Relaxed structures: Fm-3m TiN(100) on I4/m Ti4O5(001)

5 cells of TiN(100) on 1 of Ti4O5(001), with [031] along [100]; the film is strained by −1.5% and −1.5% in the plane and +0.7% along its normal. The learned potential PET-MAD placed the film on the substrate, for up to three pairs of terminations. DFT then relaxed up to 6 Å on each side of the interface, with the rest of the substrate held and the rest of the film rigid, and the same atoms of each slab alone.

The interface (30 N, 30 O and 54 Ti atoms), relaxed in r2SCAN+rVV10:
114
Lattice="6.5905 0 0 0 6.5905 0 0 0 38.4" pbc="T T F"
O 2.063 0.709 7.617
O 5.966 2.101 7.627
O 3.282 3.294 7.616
O 0.59 4.484 7.617
O 4.505 5.875 7.62
Ti 4.096 1.274 7.883
Ti 1.371 2.575 7.861
Ti 5.195 4.013 7.862
Ti 2.463 5.297 7.887
Ti 1.893 0.565 9.702
Ti 5.801 1.863 9.711
Ti 0.771 4.711 9.701
Ti 4.679 6.03 9.701
O 1.233 2.61 9.792
O 5.336 3.976 9.791
O 6.583 6.585 9.788
O 3.805 1.363 9.867
O 2.761 5.233 9.874
O 2.053 0.638 11.842
O 6.002 2.01 11.829
O 0.579 4.576 11.828
O 4.529 5.95 11.842
Ti 4.03 1.425 11.872
Ti 1.41 2.635 11.881
O 3.292 3.291 11.9
Ti 5.17 3.954 11.882
Ti 2.553 5.154 11.883
Ti 1.857 0.675 13.919
O 3.866 1.277 13.893
Ti 5.851 1.863 13.92
O 1.248 2.665 13.92
O 5.349 3.922 13.919
Ti 0.75 4.71 13.886
O 2.728 5.324 13.921
Ti 4.739 5.926 13.922
O 0.01 6.582 13.93
Ti 4.048 1.397 15.92
O 2.079 0.597 15.981
O 6.01 2.045 15.993
Ti 1.45 2.579 15.962
O 3.319 3.276 15.971
Ti 5.181 4 15.964
O 0.617 4.525 15.974
Ti 2.595 5.148 15.967
O 4.557 5.969 15.988
O 3.944 1.244 18.012
O 1.285 2.674 18.025
O 5.356 3.901 18.025
O 2.704 5.324 18.029
O 0.027 6.576 17.976
Ti 1.918 0.708 18.087
Ti 5.91 1.883 18.102
Ti 0.739 4.682 18.085
Ti 4.719 5.873 18.096
N 2.005 0.641 20.139
N 5.967 1.97 20.144
N 0.674 4.605 20.142
N 4.638 5.936 20.144
Ti 3.95 1.367 20.177
Ti 1.396 2.659 20.174
N 3.321 3.287 20.172
Ti 5.243 3.922 20.169
Ti 2.69 5.205 20.176
Ti 0.03 6.581 20.166
Ti 5.958 1.963 22.243
Ti 1.999 0.651 22.251
N 3.977 1.313 22.259
N 1.345 2.632 22.26
Ti 3.322 3.289 22.328
N 5.297 3.945 22.26
Ti 0.681 4.613 22.256
N 2.663 5.263 22.258
Ti 4.642 5.927 22.252
N 0.026 6.584 22.274
N 2.001 0.651 24.397
Ti 3.976 1.317 24.372
N 5.959 1.969 24.396
Ti 1.346 2.634 24.374
N 3.32 3.289 24.428
Ti 5.293 3.945 24.375
N 0.682 4.609 24.397
Ti 2.667 5.263 24.371
N 4.641 5.927 24.397
Ti 0.024 6.583 24.39
Ti 2.002 0.653 26.538
N 3.98 1.313 26.504
Ti 5.956 1.971 26.538
N 1.344 2.631 26.504
Ti 3.32 3.289 26.538
N 5.298 3.949 26.504
Ti 0.683 4.607 26.538
N 2.662 5.267 26.504
Ti 4.638 5.925 26.538
N 0.026 6.585 26.504
N 2.001 0.655 28.646
Ti 3.976 1.315 28.624
N 5.955 1.973 28.646
Ti 1.34 2.633 28.624
N 3.319 3.292 28.646
Ti 5.294 3.951 28.624
N 0.683 4.61 28.646
Ti 2.658 5.269 28.624
N 4.637 5.928 28.646
Ti 0.022 6.587 28.624
Ti 2.001 0.656 30.642
Ti 5.955 1.974 30.642
Ti 3.319 3.292 30.642
Ti 0.683 4.61 30.642
Ti 4.637 5.928 30.642
N 3.979 1.313 30.843
N 1.343 2.631 30.843
N 5.298 3.949 30.843
N 2.661 5.267 30.843
N 0.025 6.585 30.843

The strained slab of Fm-3m TiN(100) alone (30 N and 30 Ti atoms), relaxed in r2SCAN+rVV10:
60
Lattice="6.5905 0 0 0 6.5905 0 0 0 24" pbc="T T F"
N 2.088 0.588 6.631
N 6.043 1.906 6.631
N 3.407 3.224 6.631
N 0.77 4.542 6.631
N 4.725 5.86 6.631
Ti 4.066 1.247 6.819
Ti 1.429 2.565 6.819
Ti 5.384 3.883 6.819
Ti 2.748 5.201 6.819
Ti 0.111 6.519 6.819
Ti 2.089 0.588 8.842
N 4.066 1.247 8.8
Ti 6.043 1.906 8.842
N 1.43 2.565 8.8
Ti 3.407 3.224 8.842
N 5.384 3.883 8.8
Ti 0.771 4.542 8.842
N 2.748 5.201 8.8
Ti 4.725 5.86 8.842
N 0.112 6.519 8.8
Ti 4.066 1.247 10.893
Ti 1.43 2.565 10.893
Ti 5.384 3.883 10.893
Ti 2.748 5.201 10.893
Ti 0.112 6.519 10.893
N 2.089 0.588 10.966
N 6.043 1.906 10.966
N 3.407 3.224 10.966
N 0.771 4.542 10.966
N 4.725 5.86 10.966
N 4.067 1.248 13.049
N 1.431 2.566 13.049
N 5.385 3.884 13.049
N 2.749 5.202 13.049
N 0.113 6.52 13.049
Ti 2.088 0.588 13.083
Ti 6.043 1.906 13.083
Ti 3.406 3.224 13.083
Ti 0.77 4.542 13.083
Ti 4.725 5.86 13.083
N 2.088 0.59 15.191
Ti 4.063 1.25 15.169
N 6.042 1.908 15.191
Ti 1.427 2.568 15.169
N 3.406 3.227 15.191
Ti 5.381 3.886 15.169
N 0.769 4.545 15.191
Ti 2.745 5.204 15.169
N 4.724 5.863 15.191
Ti 0.109 6.522 15.169
Ti 2.088 0.591 17.187
Ti 6.042 1.909 17.187
Ti 3.406 3.227 17.187
Ti 0.77 4.545 17.187
Ti 4.724 5.863 17.187
N 4.066 1.248 17.387
N 1.43 2.566 17.387
N 5.384 3.884 17.387
N 2.748 5.202 17.387
N 0.112 6.52 17.387
